Relaxed structures: Pnma Ni2Si(001) on I4/mmm Ba4Sb2O(001)

6 cells of Ni2Si(001) on 4 of Ba4Sb2O(001), with [010] along [1-10]; the film is strained by +0.8% and +0.4% in the plane and −0.2% along its normal. The learned potential PET-MAD placed the film on the substrate, for up to three pairs of terminations. DFT then relaxed up to 6 Å on each side of the interface, with the rest of the substrate held and the rest of the film rigid, and the same atoms of each slab alone.

The interface (48 Ba, 96 Ni, 12 O, 24 Sb and 48 Si atoms), relaxed in r2SCAN+rVV10:
228
Lattice="5.2513 5.2513 0 -10.5025 10.5025 0 0 0 53.76" pbc="T T F"
Ba 0 0.003 7.211
Ba -5.252 5.254 7.211
Ba 0 5.254 7.211
Ba -5.252 10.506 7.211
Sb -2.625 2.626 7.778
Sb 2.627 2.626 7.778
Sb -7.876 7.878 7.778
Sb -2.625 7.878 7.778
O -5.246 5.254 9.847
O 0.005 5.254 9.847
O -10.497 10.505 9.847
O -5.246 10.505 9.847
Ba 0.003 2.629 10.198
Ba -2.628 5.251 10.196
Ba 2.623 5.251 10.196
Ba -5.248 7.88 10.198
Ba 0.003 7.88 10.198
Ba -7.879 10.502 10.196
Ba -2.628 10.502 10.196
Ba -5.249 13.131 10.198
Sb -2.626 2.626 12.833
Sb 2.626 2.626 12.833
Sb -7.877 7.877 12.833
Sb -2.626 7.877 12.833
Ba 0 0 13.432
Ba -5.251 5.251 13.432
Ba 0 5.251 13.432
Ba -5.251 10.502 13.432
Ba -2.626 2.626 16.332
Ba 2.626 2.626 16.332
Ba -7.877 7.877 16.332
Ba -2.626 7.877 16.332
Sb 0 0 16.932
Sb -5.251 5.251 16.932
Sb 0 5.251 16.932
Sb -5.251 10.502 16.932
O -2.626 2.626 19.44
Ba 0 2.626 19.44
O 2.626 2.626 19.44
Ba -2.626 5.251 19.44
Ba 2.626 5.251 19.44
O -7.877 7.877 19.44
Ba -5.251 7.877 19.44
O -2.626 7.877 19.44
Ba 0 7.877 19.44
Ba -7.877 10.502 19.44
Ba -2.626 10.502 19.44
Ba -5.251 13.128 19.44
Sb 0 0 21.948
Sb -5.251 5.251 21.948
Sb 0 5.251 21.948
Sb -5.251 10.502 21.948
Ba -2.626 2.626 22.548
Ba 2.626 2.626 22.548
Ba -7.877 7.877 22.548
Ba -2.626 7.877 22.548
Ba 0 0 25.447
Ba -5.251 5.251 25.447
Ba 0 5.251 25.447
Ba -5.251 10.502 25.447
Sb -2.626 2.626 26.047
Sb 2.626 2.626 26.047
Sb -7.877 7.877 26.047
Sb -2.626 7.877 26.047
O -5.235 5.284 28.26
O 0.017 5.273 28.254
O -10.474 10.515 28.331
O -5.229 10.513 28.274
Ba -2.589 5.232 28.417
Ba -5.258 7.91 28.437
Ba 0.018 7.893 28.408
Ba -0.013 2.646 28.538
Ba 2.645 5.231 28.541
Ba -7.861 10.508 28.535
Ba -2.613 10.522 28.464
Ba -5.279 13.143 28.535
Sb -2.545 7.892 30.931
Sb 2.622 2.684 31.101
Sb -2.672 2.698 31.153
Sb -7.812 7.816 31.221
Ba -5.006 5.451 31.288
Ba 0.067 5.588 31.458
Ba -4.966 10.57 31.506
Ba -10.273 10.667 31.518
Si -3.298 7.424 33.561
Si 2.957 6.211 33.69
Si -4.085 13.331 33.658
Si 0.307 3.479 33.787
Si -0.792 9.645 33.827
Si -6.903 10.563 33.846
Ni -2.359 11.586 33.841
Ni -8.418 12.438 33.757
Ni 1.279 7.953 33.855
Ni -1.319 5.173 34.12
Ni -5.018 8.873 34.103
Ni -5.866 14.94 34.087
Ni -5.003 6.297 34.69
Ni -5.919 12.448 34.747
Ni 1.12 5.407 34.771
Ni -1.572 2.793 34.852
Ni -2.654 9.124 34.895
Ni -8.765 9.943 34.876
Si 0.216 1.109 34.98
Si -4.199 10.77 35.004
Si -3.214 4.463 35.109
Si -0.467 7.051 35.053
Si 2.916 3.529 35.174
Si -6.647 7.862 35.191
Ni -2.648 6.646 35.677
Ni -3.553 12.792 35.832
Ni 0.814 3.103 35.941
Ni 3.416 5.69 35.906
Ni -0.08 9.19 35.871
Ni -6.248 10.054 35.933
Ni 1.676 7.462 36.392
Ni -1.799 10.996 36.377
Ni -7.931 11.868 36.358
Ni -0.942 4.813 36.505
Ni -4.478 8.284 36.478
Ni -5.367 14.413 36.484
Si -4.862 6.112 37.019
Si -1.369 2.616 37.113
Si 1.245 5.274 37.085
Si -2.26 8.772 37.095
Si -8.402 9.659 37.106
Si -5.737 12.227 37.053
Ni 0.273 0.983 37.359
Ni -3.256 4.52 37.42
Ni -0.641 7.147 37.39
Ni -4.093 10.615 37.359
Ni 2.849 3.641 37.459
Ni -6.784 8.022 37.459
Ni 0.365 3.517 38.327
Ni 2.963 6.165 38.309
Ni -3.152 7.018 38.266
Ni -0.516 9.667 38.294
Ni -6.654 10.547 38.311
Ni -4.022 13.132 38.294
Si 1.082 8.042 38.633
Si -2.406 11.527 38.637
Si -8.535 12.397 38.628
Si -1.55 5.444 38.67
Si -5.047 8.94 38.653
Si -5.925 15.068 38.66
Ni -1.973 3.23 39.3
Ni 0.652 5.855 39.3
Ni -5.474 6.731 39.3
Ni -2.848 9.356 39.3
Ni -8.975 10.231 39.3
Ni -6.349 12.857 39.3
Ni -0.223 1.477 39.904
Ni 2.403 4.103 39.904
Ni -3.724 4.978 39.904
Ni -1.098 7.604 39.904
Ni -7.224 8.479 39.904
Ni -4.599 11.104 39.904
Si 0.22 3.655 40.56
Si 2.845 6.281 40.56
Si -3.281 7.156 40.56
Si -0.655 9.781 40.56
Si -6.782 10.657 40.56
Si -4.156 13.282 40.56
Ni -1.399 5.292 40.929
Ni 1.227 7.918 40.929
Ni -4.9 8.793 40.929
Ni -2.274 11.418 40.929
Ni -8.4 12.293 40.929
Ni -5.775 14.919 40.929
Ni -1.545 2.8 41.758
Ni 1.081 5.426 41.758
Ni -5.046 6.301 41.758
Ni -2.42 8.927 41.758
Ni -8.546 9.802 41.758
Ni -5.921 12.427 41.758
Si 0.339 0.925 42.114
Si 2.965 3.551 42.114
Si -3.162 4.426 42.114
Si -0.536 7.052 42.114
Si -6.662 7.927 42.114
Si -4.037 10.553 42.114
Ni 0.758 3.125 42.791
Ni 3.384 5.751 42.791
Ni -2.743 6.626 42.791
Ni -0.117 9.252 42.791
Ni -6.243 10.127 42.791
Ni -3.618 12.753 42.791
Ni -0.989 4.875 43.39
Ni 1.636 7.501 43.39
Ni -4.49 8.376 43.39
Ni -1.865 11.002 43.39
Ni -7.991 11.877 43.39
Ni -5.365 14.503 43.39
Si -1.411 2.674 44.028
Si 1.214 5.299 44.028
Si -4.912 6.174 44.028
Si -2.287 8.8 44.028
Si -8.413 9.675 44.028
Si -5.787 12.301 44.028
Ni 0.188 1.071 44.332
Ni 2.814 3.697 44.332
Ni -3.313 4.572 44.332
Ni -0.687 7.198 44.332
Ni -6.813 8.073 44.332
Ni -4.188 10.699 44.332
Ni 0.301 3.587 45.273
Ni 2.926 6.212 45.273
Ni -3.2 7.088 45.273
Ni -0.575 9.713 45.273
Ni -6.701 10.588 45.273
Ni -4.075 13.214 45.273
Si 1.896 1.992 45.808
Si 4.521 4.617 45.808
Si -1.605 5.493 45.808
Si 1.021 8.118 45.808
Si -5.106 8.993 45.808
Si -2.48 11.619 45.808
Ni -2.015 3.276 46.111
Ni 0.611 5.902 46.111
Ni -5.516 6.777 46.111
Ni -2.89 9.403 46.111
Ni -9.017 10.278 46.111
Ni -6.391 12.904 46.111
Ni -0.289 1.551 46.575
Ni 2.337 4.176 46.575
Ni -3.79 5.052 46.575
Ni -1.164 7.677 46.575
Ni -7.291 8.553 46.575
Ni -4.665 11.178 46.575

The strained slab of Pnma Ni2Si(001) alone (96 Ni and 48 Si atoms), relaxed in r2SCAN+rVV10:
144
Lattice="5.2513 5.2513 0 -10.5025 10.5025 0 0 0 25.92" pbc="T T F"
Si 0.305 3.593 6.494
Si 2.931 6.218 6.494
Si -3.196 7.093 6.494
Si -0.57 9.719 6.494
Si -6.696 10.595 6.494
Si -4.071 13.22 6.494
Ni -1.412 5.31 6.827
Ni 1.214 7.935 6.827
Ni -4.913 8.811 6.827
Ni -2.287 11.436 6.827
Ni -8.414 12.312 6.827
Ni -5.788 14.937 6.827
Ni -1.564 2.837 7.585
Ni 1.062 5.462 7.585
Ni -5.065 6.338 7.585
Ni -2.439 8.963 7.585
Ni -8.566 9.838 7.585
Ni -5.94 12.464 7.585
Si 0.31 0.962 7.903
Si 2.935 3.588 7.903
Si -3.191 4.463 7.903
Si -0.565 7.089 7.903
Si -6.692 7.965 7.903
Si -4.066 10.589 7.903
Ni 0.802 3.096 8.671
Ni 3.427 5.722 8.671
Ni -2.699 6.597 8.671
Ni -0.074 9.223 8.671
Ni -6.2 10.098 8.671
Ni -3.575 12.723 8.671
Ni -0.939 4.836 9.245
Ni 1.687 7.462 9.245
Ni -4.44 8.337 9.245
Ni -1.814 10.962 9.245
Ni -7.941 11.838 9.245
Ni -5.315 14.463 9.245
Si -1.371 2.643 9.868
Si 1.254 5.268 9.868
Si -4.872 6.144 9.868
Si -2.246 8.769 9.868
Si -8.373 9.644 9.868
Si -5.747 12.27 9.868
Ni 0.247 1.024 10.217
Ni 2.873 3.65 10.216
Ni -3.253 4.525 10.216
Ni -0.628 7.151 10.216
Ni -6.754 8.026 10.216
Ni -4.129 10.651 10.217
Ni 0.354 3.543 11.104
Ni 2.98 6.168 11.104
Ni -3.147 7.044 11.104
Ni -0.521 9.669 11.104
Ni -6.648 10.544 11.104
Ni -4.022 13.17 11.104
Si -1.539 5.437 11.448
Si 1.086 8.062 11.448
Si -5.04 8.937 11.448
Si -2.414 11.563 11.448
Si -8.541 12.438 11.448
Si -5.915 15.064 11.448
Ni -1.966 3.239 12.101
Ni 0.659 5.865 12.101
Ni -5.467 6.74 12.101
Ni -2.842 9.365 12.101
Ni -8.968 10.241 12.101
Ni -6.342 12.866 12.101
Ni -0.216 1.486 12.704
Ni 2.41 4.112 12.704
Ni -3.717 4.987 12.704
Ni -1.091 7.613 12.704
Ni -7.218 8.488 12.704
Ni -4.592 11.114 12.704
Si 0.227 3.664 13.361
Si 2.852 6.29 13.361
Si -3.274 7.165 13.361
Si -0.649 9.791 13.361
Si -6.775 10.666 13.361
Si -4.149 13.291 13.361
Ni -1.392 5.301 13.729
Ni 1.234 7.927 13.729
Ni -4.893 8.802 13.729
Ni -2.267 11.428 13.729
Ni -8.393 12.303 13.729
Ni -5.768 14.928 13.729
Ni -1.538 2.809 14.559
Ni 1.088 5.435 14.559
Ni -5.039 6.31 14.559
Ni -2.413 8.936 14.559
Ni -8.54 9.811 14.559
Ni -5.914 12.437 14.559
Si 0.346 0.934 14.914
Si 2.972 3.56 14.914
Si -3.155 4.435 14.914
Si -0.529 7.061 14.914
Si -6.655 7.936 14.914
Si -4.03 10.562 14.914
Ni 0.765 3.135 15.591
Ni 3.391 5.76 15.591
Ni -2.736 6.636 15.591
Ni -0.11 9.261 15.591
Ni -6.236 10.136 15.591
Ni -3.611 12.762 15.591
Ni -0.983 4.885 16.19
Ni 1.643 7.51 16.19
Ni -4.483 8.386 16.19
Ni -1.858 11.011 16.19
Ni -7.984 11.886 16.19
Ni -5.359 14.512 16.19
Si -1.404 2.683 16.829
Si 1.221 5.309 16.829
Si -4.905 6.184 16.829
Si -2.28 8.809 16.829
Si -8.406 9.684 16.829
Si -5.78 12.31 16.829
Ni 0.195 1.081 17.132
Ni 2.821 3.706 17.132
Ni -3.306 4.582 17.132
Ni -0.68 7.207 17.132
Ni -6.806 8.082 17.132
Ni -4.181 10.708 17.132
Ni 0.307 3.596 18.074
Ni 2.933 6.222 18.074
Ni -3.193 7.097 18.074
Ni -0.568 9.722 18.074
Ni -6.694 10.598 18.074
Ni -4.069 13.223 18.074
Si 1.903 2.001 18.608
Si 4.528 4.627 18.608
Si -1.598 5.502 18.608
Si 1.027 8.127 18.608
Si -5.099 9.003 18.608
Si -2.474 11.628 18.608
Ni -2.008 3.286 18.911
Ni 0.618 5.911 18.911
Ni -5.509 6.786 18.911
Ni -2.883 9.412 18.911
Ni -9.01 10.287 18.911
Ni -6.384 12.913 18.911
Ni -0.282 1.56 19.375
Ni 2.343 4.186 19.375
Ni -3.783 5.061 19.375
Ni -1.157 7.686 19.375
Ni -7.284 8.562 19.375
Ni -4.658 11.187 19.375
